Relaxed structures: Pmc21 AlInN2(100) [wurtzite (11-20)] on I-42d MgSiAs2(100)

2 cells of AlInN2(100) on 1 of MgSiAs2(100), with [010] along [010]; the film is strained by +2.4% and −0.6% in the plane and −0.6% along its normal. The learned potential PET-MAD placed the film on the substrate, for up to three pairs of terminations. DFT then relaxed up to 6 Å on each side of the interface, with the rest of the substrate held and the rest of the film rigid, and the same atoms of each slab alone.

The interface (24 Al, 32 As, 24 In, 16 Mg, 48 N and 16 Si atoms), relaxed in r2SCAN+rVV10:
160
Lattice="5.9008 0 0 0 10.6697 0 0 0 56" pbc="T T F"
Si 5.177 6.379 6.617
As 2.056 1.557 8.1
As 5.108 4.639 8.109
Mg 0.408 10.383 8.218
As 0.957 6.448 8.327
As 4.189 9.03 8.402
Mg 0.185 2.61 9.649
Mg 3.007 5.276 9.65
Si 2.952 0.053 9.653
Si 5.774 7.956 9.84
As 1.447 9.343 10.956
As 4.251 1.348 11.176
As 4.557 6.618 11.291
As 1.49 4.01 11.412
Mg 0 0 12.686
Si 2.95 2.667 12.686
Si 0 5.335 12.686
Mg 2.95 8.002 12.686
As 4.426 4.001 13.949
As 1.688 1.334 14.161
As 1.262 6.669 14.161
As 4.426 9.336 14.374
Si 2.95 0 15.637
Mg 0 2.667 15.637
Mg 2.95 5.335 15.637
Si 0 8.002 15.637
As 1.475 9.336 16.899
As 4.213 1.334 17.112
As 4.638 6.669 17.112
As 1.475 4.001 17.325
Mg 0 0 18.587
Si 2.95 2.667 18.587
Si 0 5.335 18.587
Mg 2.95 8.002 18.587
As 4.426 4.001 19.849
As 1.688 1.334 20.062
As 1.262 6.669 20.062
As 4.426 9.336 20.275
Si 2.95 0 21.538
Mg 0 2.667 21.538
Mg 2.95 5.335 21.538
Si 0 8.002 21.538
As 1.475 9.336 22.8
As 4.213 1.334 23.013
As 4.638 6.669 23.013
As 1.475 4.001 23.225
Mg 0 0 24.488
Si 2.95 2.667 24.488
Si 0 5.335 24.488
Mg 2.95 8.002 24.488
As 4.471 3.947 25.73
As 1.676 1.362 26.002
As 1.22 6.713 26.002
As 4.427 9.345 26.098
Mg 3.013 5.303 27.325
Si 2.95 10.592 27.363
Mg 5.721 2.536 27.549
Si 5.741 8.002 27.48
As 1.323 9.497 28.643
As 1.555 3.931 28.945
As 4.747 6.481 28.938
As 4.213 0.945 29.117
Mg 2.433 7.385 29.771
Si 2.368 2.096 29.927
N 1.598 1.558 31.361
In 5.301 2.098 31.442
In 1.286 4.823 31.406
In 5.271 7.48 31.376
In 1.389 10.005 31.36
N 1.486 6.951 31.49
N 5.235 4.131 31.694
N 5.308 9.552 31.69
N 4.115 1.323 33.034
N 2.505 4.004 33.008
N 4.107 6.658 33.005
N 2.57 9.342 33.003
Al 2.424 2.14 33.089
Al 4.239 4.77 33.085
Al 2.391 7.449 33.065
Al 4.299 10.109 33.098
In 1.364 10.088 34.649
N 1.464 1.618 34.656
In 5.234 2.144 34.691
In 1.354 4.782 34.663
N 1.462 6.971 34.688
In 5.224 7.458 34.664
N 5.128 4.312 34.751
N 5.142 9.639 34.763
N 4.072 1.381 36.322
Al 2.338 2.14 36.321
N 2.498 4.023 36.32
Al 4.216 4.833 36.321
N 4.072 6.716 36.322
Al 2.338 7.475 36.321
N 2.498 9.358 36.32
Al 4.216 10.168 36.321
N 1.431 1.631 37.956
In 5.207 2.149 37.956
N 5.116 4.332 37.955
In 1.345 4.784 37.955
N 1.431 6.966 37.956
In 5.207 7.483 37.956
N 5.116 9.666 37.955
In 1.345 10.119 37.955
N 4.072 1.381 39.591
Al 2.338 2.14 39.59
N 2.498 4.023 39.59
Al 4.216 4.833 39.59
N 4.072 6.716 39.591
Al 2.338 7.475 39.59
N 2.498 9.358 39.59
Al 4.216 10.168 39.59
N 1.431 1.631 41.225
In 5.207 2.149 41.225
N 5.116 4.332 41.224
In 1.345 4.784 41.224
N 1.431 6.966 41.225
In 5.207 7.483 41.225
N 5.116 9.666 41.224
In 1.345 10.119 41.224
N 4.072 1.381 42.86
Al 2.338 2.14 42.859
N 2.498 4.023 42.859
Al 4.216 4.833 42.859
N 4.072 6.716 42.86
Al 2.338 7.475 42.859
N 2.498 9.358 42.859
Al 4.216 10.168 42.859
N 1.431 1.631 44.494
In 5.207 2.149 44.494
N 5.116 4.332 44.493
In 1.345 4.784 44.493
N 1.431 6.966 44.494
In 5.207 7.483 44.494
N 5.116 9.666 44.493
In 1.345 10.119 44.493
N 4.081 1.377 46.14
Al 2.347 2.147 46.091
N 2.473 4.038 46.143
Al 4.201 4.824 46.093
N 4.081 6.712 46.14
Al 2.347 7.482 46.091
N 2.473 9.373 46.143
Al 4.201 10.159 46.093
N 1.431 1.61 47.722
N 5.119 4.279 47.719
N 1.431 6.945 47.722
N 5.119 9.614 47.719
In 5.238 2.102 47.845
In 1.31 4.768 47.844
In 5.238 7.437 47.845
In 1.31 10.103 47.844
Al 2.56 2.209 49.088
Al 3.989 4.875 49.086
Al 2.56 7.544 49.088
Al 3.989 10.21 49.086
N 4.064 1.289 49.399
N 2.485 3.957 49.399
N 4.064 6.624 49.399
N 2.485 9.292 49.399

The strained slab of Pmc21 AlInN2(100) [wurtzite (11-20)] alone (24 Al, 24 In and 48 N atoms), relaxed in r2SCAN+rVV10:
96
Lattice="5.9008 0 0 0 10.6697 0 0 0 32" pbc="T T F"
N 1.401 1.596 7.056
In 5.303 2.195 7.066
N 5.179 4.263 7.058
In 1.277 4.863 7.069
N 1.401 6.931 7.056
In 5.303 7.53 7.066
N 5.179 9.598 7.058
In 1.278 10.197 7.069
N 4.057 1.347 8.567
Al 2.338 2.133 8.586
N 2.523 4.013 8.568
Al 4.242 4.802 8.587
N 4.057 6.682 8.567
Al 2.338 7.468 8.585
N 2.523 9.348 8.568
Al 4.242 10.136 8.587
In 5.217 2.135 10.228
In 1.363 4.793 10.233
In 5.217 7.47 10.228
In 1.363 10.128 10.233
N 1.45 1.646 10.255
N 5.128 4.322 10.258
N 1.45 6.981 10.254
N 5.128 9.657 10.258
N 4.081 1.387 11.87
Al 2.348 2.146 11.87
N 2.507 4.029 11.869
Al 4.225 4.839 11.869
N 4.081 6.722 11.87
Al 2.348 7.481 11.87
N 2.507 9.364 11.869
Al 4.225 10.174 11.869
N 1.44 1.637 13.504
In 5.216 2.154 13.505
N 5.125 4.337 13.504
In 1.355 4.79 13.503
N 1.44 6.972 13.504
In 5.216 7.489 13.505
N 5.125 9.672 13.504
In 1.355 10.124 13.503
N 4.081 1.387 15.139
Al 2.348 2.146 15.139
N 2.507 4.029 15.138
Al 4.225 4.839 15.139
N 4.081 6.722 15.139
Al 2.348 7.481 15.139
N 2.507 9.364 15.138
Al 4.225 10.174 15.139
N 1.44 1.637 16.773
In 5.216 2.154 16.774
N 5.125 4.337 16.773
In 1.355 4.79 16.772
N 1.44 6.972 16.773
In 5.216 7.489 16.774
N 5.125 9.672 16.773
In 1.355 10.124 16.772
N 4.081 1.387 18.408
Al 2.348 2.146 18.408
N 2.507 4.029 18.407
Al 4.225 4.839 18.407
N 4.081 6.722 18.408
Al 2.348 7.481 18.408
N 2.507 9.364 18.407
Al 4.225 10.174 18.407
N 1.44 1.637 20.042
In 5.216 2.154 20.043
N 5.125 4.337 20.042
In 1.355 4.79 20.041
N 1.44 6.972 20.042
In 5.216 7.489 20.043
N 5.125 9.672 20.042
In 1.355 10.124 20.041
Al 2.356 2.153 21.64
Al 4.21 4.83 21.641
Al 2.356 7.488 21.64
Al 4.21 10.165 21.641
N 4.09 1.383 21.689
N 2.482 4.044 21.691
N 4.09 6.718 21.689
N 2.482 9.379 21.691
N 1.44 1.616 23.271
N 5.128 4.285 23.268
N 1.44 6.951 23.271
N 5.128 9.62 23.268
In 5.247 2.107 23.393
In 1.319 4.774 23.393
In 5.247 7.442 23.393
In 1.319 10.108 23.393
Al 2.569 2.215 24.637
Al 3.998 4.881 24.635
Al 2.569 7.549 24.637
Al 3.998 10.216 24.635
N 4.073 1.294 24.948
N 2.494 3.962 24.948
N 4.073 6.629 24.948
N 2.494 9.297 24.948

The interface (24 Al, 32 As, 24 In, 16 Mg, 48 N and 16 Si atoms), relaxed in r2SCAN+rVV10:
160
Lattice="5.9008 0 0 0 10.6697 0 0 0 56" pbc="T T F"
Si 5.177 6.379 6.818
As 2.056 1.557 8.301
As 5.108 4.639 8.31
Mg 0.408 10.383 8.419
As 0.957 6.448 8.528
As 4.189 9.03 8.603
Mg 0.185 2.61 9.85
Si 2.952 0.053 9.854
Mg 3.007 5.276 9.851
Si 5.774 7.956 10.041
As 1.447 9.343 11.157
As 4.251 1.348 11.377
As 4.557 6.618 11.492
As 1.49 4.01 11.613
Mg 0 0 12.887
Si 2.95 2.667 12.887
Si 0 5.335 12.887
Mg 2.95 8.002 12.887
As 4.426 4.001 14.149
As 1.688 1.334 14.362
As 1.262 6.669 14.362
As 4.426 9.336 14.575
Si 2.95 0 15.837
Mg 0 2.667 15.837
Mg 2.95 5.335 15.837
Si 0 8.002 15.837
As 1.475 9.336 17.1
As 4.213 1.334 17.313
As 4.638 6.669 17.313
As 1.475 4.001 17.526
Mg 0 0 18.788
Si 2.95 2.667 18.788
Si 0 5.335 18.788
Mg 2.95 8.002 18.788
As 4.426 4.001 20.05
As 1.688 1.334 20.263
As 1.262 6.669 20.263
As 4.426 9.336 20.476
Si 2.95 0 21.738
Mg 0 2.667 21.738
Mg 2.95 5.335 21.738
Si 0 8.002 21.738
As 1.475 9.336 23.001
As 4.213 1.334 23.213
As 4.638 6.669 23.213
As 1.475 4.001 23.426
Mg 0 0 24.689
Si 2.95 2.667 24.689
Si 0 5.335 24.689
Mg 2.95 8.002 24.689
As 4.436 3.977 25.904
As 1.747 1.293 26.189
As 1.219 6.721 26.234
As 4.347 9.394 26.304
Mg 5.88 2.585 27.511
Mg 2.982 5.17 27.621
Si 5.673 8.068 27.645
Si 2.937 10.577 27.728
As 1.212 9.479 28.946
As 4.339 1.284 29.083
As 4.679 6.585 29.136
As 1.059 4.097 29.267
Mg 1.532 6.867 29.534
Si 2.608 2.587 29.991
N 2.195 1.268 31.206
N 3.537 3.54 31.291
N 3.729 9.244 31.344
Al 2.115 10.034 31.338
N 2.255 6.495 31.367
Al 3.869 7.438 31.369
Al 2.045 4.691 31.512
Al 4.017 1.742 31.623
In 4.86 4.638 32.777
In 1.093 1.988 32.912
N 4.839 6.815 32.924
In 1.064 7.337 32.894
N 1.162 9.529 32.924
In 4.944 9.876 32.899
N 1.061 4.153 33.012
N 4.937 1.4 33.118
N 3.773 3.897 34.507
N 2.228 1.222 34.554
Al 3.938 2.009 34.624
Al 2.038 4.686 34.592
N 2.194 6.559 34.56
Al 3.924 7.316 34.576
N 3.782 9.193 34.585
Al 2.075 10.002 34.568
N 4.84 1.479 36.201
In 1.064 1.996 36.201
N 1.155 4.179 36.2
In 4.925 4.631 36.2
N 4.84 6.814 36.201
In 1.064 7.331 36.201
N 1.155 9.514 36.2
In 4.925 9.966 36.2
N 2.199 1.229 37.836
Al 3.932 1.988 37.835
N 3.772 3.871 37.835
Al 2.055 4.681 37.835
N 2.199 6.564 37.836
Al 3.932 7.323 37.835
N 3.772 9.206 37.835
Al 2.055 10.016 37.835
N 4.84 1.479 39.47
In 1.064 1.996 39.471
N 1.155 4.179 39.469
In 4.925 4.631 39.469
N 4.84 6.814 39.47
In 1.064 7.331 39.471
N 1.155 9.514 39.469
In 4.925 9.966 39.469
N 2.199 1.229 41.105
Al 3.932 1.988 41.104
N 3.772 3.871 41.104
Al 2.055 4.681 41.104
N 2.199 6.564 41.105
Al 3.932 7.323 41.104
N 3.772 9.206 41.104
Al 2.055 10.016 41.104
N 4.84 1.479 42.739
In 1.064 1.996 42.739
N 1.155 4.179 42.738
In 4.925 4.631 42.738
N 4.84 6.814 42.739
In 1.064 7.331 42.739
N 1.155 9.514 42.738
In 4.925 9.966 42.738
N 2.199 1.229 44.374
Al 3.932 1.988 44.373
N 3.772 3.871 44.373
Al 2.055 4.681 44.373
N 2.199 6.564 44.374
Al 3.932 7.323 44.373
N 3.772 9.206 44.373
Al 2.055 10.016 44.373
N 4.83 1.489 45.996
In 1.061 1.978 46.004
N 1.153 4.164 45.992
In 4.92 4.636 45.995
N 4.83 6.824 45.996
In 1.061 7.313 46.004
N 1.153 9.499 45.992
In 4.92 9.971 45.995
N 2.217 1.194 47.673
Al 3.939 1.978 47.655
N 3.764 3.861 47.67
Al 2.044 4.647 47.652
N 2.217 6.529 47.673
Al 3.939 7.313 47.655
N 3.764 9.196 47.67
Al 2.044 9.981 47.652
N 4.866 1.436 49.191
In 0.961 2.043 49.158
N 1.114 4.101 49.184
In 5.021 4.711 49.152
N 4.866 6.771 49.191
In 0.961 7.378 49.158
N 1.114 9.436 49.184
In 5.021 10.046 49.152

The strained slab of Pmc21 AlInN2(100) [wurtzite (11-20)] alone (24 Al, 24 In and 48 N atoms), relaxed in r2SCAN+rVV10:
96
Lattice="5.9008 0 0 0 10.6697 0 0 0 32" pbc="T T F"
N 2.199 1.147 7.04
N 3.785 3.814 7.039
N 2.199 6.481 7.04
N 3.785 9.149 7.039
Al 2.278 4.731 7.349
Al 2.278 10.066 7.349
Al 3.707 2.064 7.351
Al 3.707 7.399 7.351
In 1.028 1.953 8.607
In 4.957 4.619 8.606
In 1.028 7.288 8.607
In 4.957 9.954 8.606
N 4.831 1.463 8.728
N 1.155 4.132 8.728
N 4.831 6.797 8.728
N 1.155 9.467 8.728
N 2.19 1.222 10.312
N 3.792 3.882 10.308
N 2.19 6.557 10.312
N 3.792 9.217 10.308
Al 3.918 1.994 10.358
Al 2.068 4.671 10.355
Al 3.918 7.329 10.358
Al 2.068 10.006 10.355
N 4.836 1.477 11.959
In 1.06 1.994 11.959
N 1.152 4.177 11.958
In 4.922 4.629 11.958
N 4.836 6.812 11.959
In 1.06 7.329 11.959
N 1.152 9.512 11.958
In 4.922 9.964 11.958
N 2.196 1.226 13.594
Al 3.929 1.986 13.593
N 3.769 3.869 13.592
Al 2.052 4.679 13.593
N 2.196 6.561 13.594
Al 3.929 7.321 13.593
N 3.769 9.204 13.592
Al 2.052 10.014 13.593
N 4.836 1.477 15.227
In 1.06 1.994 15.228
N 1.152 4.177 15.227
In 4.922 4.629 15.227
N 4.836 6.812 15.227
In 1.06 7.329 15.228
N 1.152 9.512 15.227
In 4.922 9.964 15.227
N 2.196 1.226 16.863
Al 3.929 1.986 16.862
N 3.769 3.869 16.861
Al 2.052 4.679 16.862
N 2.196 6.561 16.863
Al 3.929 7.321 16.862
N 3.769 9.204 16.861
Al 2.052 10.014 16.862
N 4.836 1.477 18.497
In 1.06 1.994 18.497
N 1.152 4.177 18.496
In 4.922 4.629 18.496
N 4.836 6.812 18.497
In 1.06 7.329 18.497
N 1.152 9.512 18.496
In 4.922 9.964 18.496
N 2.196 1.226 20.132
Al 3.929 1.986 20.131
N 3.769 3.869 20.131
Al 2.052 4.679 20.131
N 2.196 6.561 20.132
Al 3.929 7.321 20.131
N 3.769 9.204 20.131
Al 2.052 10.014 20.131
N 1.149 4.162 21.75
N 1.149 9.497 21.75
N 4.827 1.487 21.753
In 1.058 1.976 21.762
In 4.916 4.633 21.753
N 4.827 6.821 21.753
In 1.058 7.311 21.762
In 4.916 9.968 21.753
N 2.214 1.192 23.431
Al 3.935 1.976 23.413
N 3.761 3.859 23.428
Al 2.041 4.644 23.41
N 2.214 6.526 23.431
Al 3.935 7.31 23.413
N 3.761 9.194 23.428
Al 2.041 9.979 23.41
N 4.863 1.433 24.949
In 0.958 2.041 24.915
N 1.111 4.099 24.942
In 5.018 4.709 24.91
N 4.863 6.768 24.949
In 0.958 7.376 24.915
N 1.111 9.434 24.942
In 5.018 10.044 24.91

The interface (24 Al, 32 As, 24 In, 16 Mg, 48 N and 16 Si atoms), relaxed in r2SCAN+rVV10:
160
Lattice="5.9008 0 0 0 10.6697 0 0 0 56" pbc="T T F"
As 1.778 7.578 6.823
As 3.775 9.164 7.076
Si 2.552 0.045 8.446
Si 5.88 8.213 8.39
Mg 2.563 5.86 8.583
Mg 0.601 1.802 8.764
As 4.123 1.326 9.735
As 4.724 6.591 9.732
As 1.462 3.968 10.02
As 1.255 9.426 9.955
Si 2.983 2.676 11.308
Si 5.893 5.321 11.326
Mg 2.996 7.977 11.311
Mg 5.717 0.164 11.477
As 4.426 4.001 12.6
As 1.688 1.334 12.813
As 1.262 6.669 12.813
As 4.426 9.336 13.025
Si 2.95 0 14.288
Mg 0 2.667 14.288
Mg 2.95 5.335 14.288
Si 0 8.002 14.288
As 1.475 9.336 15.55
As 4.213 1.334 15.763
As 4.638 6.669 15.763
As 1.475 4.001 15.976
Mg 0 0 17.238
Si 2.95 2.667 17.238
Si 0 5.335 17.238
Mg 2.95 8.002 17.238
As 4.426 4.001 18.501
As 1.688 1.334 18.713
As 1.262 6.669 18.713
As 4.426 9.336 18.926
Si 2.95 0 20.189
Mg 0 2.667 20.189
Mg 2.95 5.335 20.189
Si 0 8.002 20.189
As 1.475 9.336 21.451
As 4.213 1.334 21.664
As 4.638 6.669 21.664
As 1.475 4.001 21.877
Mg 0 0 23.139
Si 2.95 2.667 23.139
Si 0 5.335 23.139
Mg 2.95 8.002 23.139
As 4.426 4.001 24.401
As 1.688 1.334 24.614
As 1.262 6.669 24.614
As 4.393 9.326 24.86
Mg 5.776 2.489 25.963
Mg 3.213 5.643 26.04
Si 2.94 0.003 26.149
Si 0 8.06 26.142
As 1.547 4.022 27.055
As 1.454 9.339 27.475
As 4.283 1.258 27.604
As 4.747 6.864 27.888
Si 2.864 2.938 28.592
Si 0.716 5.385 28.752
Mg 2.279 7.423 29.16
Mg 5.526 10.263 29.249
As 4.995 3.928 29.73
As 1.681 1.375 29.974
In 2.251 4.353 30.977
In 4.574 7.061 31.103
In 2.62 9.86 31.125
In 4.765 1.729 31.187
N 2.525 7.7 31.185
N 4.761 10.23 31.165
N 4.472 4.912 31.297
N 2.574 2.178 31.505
N 1.346 5.193 32.744
Al 1.577 7.069 32.741
N 5.736 7.822 32.705
Al 5.602 9.711 32.782
N 1.411 10.477 32.842
N 5.768 2.519 32.89
Al 5.54 4.388 32.861
Al 1.557 1.678 32.984
In 2.514 4.42 34.388
In 4.596 7.078 34.412
N 2.444 7.509 34.428
In 2.547 9.683 34.449
N 4.675 10.186 34.43
In 4.562 1.709 34.461
N 2.471 2.234 34.534
N 4.646 4.9 34.462
Al 1.54 1.68 36.077
N 5.723 2.491 36.077
Al 5.563 4.374 36.077
N 1.396 5.133 36.078
Al 1.54 7.015 36.077
N 5.723 7.825 36.077
Al 5.563 9.708 36.077
N 1.396 10.467 36.078
In 4.57 1.73 37.711
N 2.44 2.182 37.711
In 2.531 4.365 37.713
N 4.656 4.882 37.712
In 4.57 7.065 37.711
N 2.44 7.517 37.711
In 2.531 9.7 37.713
N 4.656 10.217 37.712
Al 1.54 1.68 39.346
N 5.723 2.491 39.346
Al 5.563 4.374 39.346
N 1.396 5.133 39.347
Al 1.54 7.015 39.346
N 5.723 7.825 39.346
Al 5.563 9.708 39.346
N 1.396 10.467 39.347
In 4.57 1.73 40.98
N 2.44 2.182 40.98
In 2.531 4.365 40.982
N 4.656 4.882 40.981
In 4.57 7.065 40.98
N 2.44 7.517 40.98
In 2.531 9.7 40.982
N 4.656 10.217 40.981
Al 1.54 1.68 42.615
N 5.723 2.491 42.615
Al 5.563 4.374 42.615
N 1.396 5.133 42.616
Al 1.54 7.015 42.615
N 5.723 7.825 42.615
Al 5.563 9.708 42.615
N 1.396 10.467 42.616
In 4.57 1.73 44.249
N 2.44 2.182 44.249
N 4.656 4.882 44.25
In 4.57 7.065 44.249
N 2.44 7.517 44.249
N 4.656 10.217 44.25
In 2.531 4.365 44.251
In 2.531 9.7 44.251
Al 1.525 1.689 45.849
Al 5.572 4.366 45.848
Al 1.525 7.024 45.849
Al 5.572 9.701 45.848
N 5.698 2.475 45.899
N 1.405 5.137 45.896
N 5.698 7.81 45.899
N 1.405 10.472 45.896
N 2.443 2.234 47.475
N 4.655 4.904 47.478
N 2.443 7.569 47.475
N 4.655 10.238 47.478
In 4.535 1.746 47.6
In 2.562 4.412 47.601
In 4.535 7.081 47.6
In 2.562 9.747 47.601
Al 1.313 1.639 48.842
Al 5.785 4.305 48.844
Al 1.313 6.973 48.842
Al 5.785 9.64 48.844
N 5.71 2.557 49.156
N 1.388 5.225 49.156
N 5.71 7.892 49.156
N 1.388 10.56 49.156
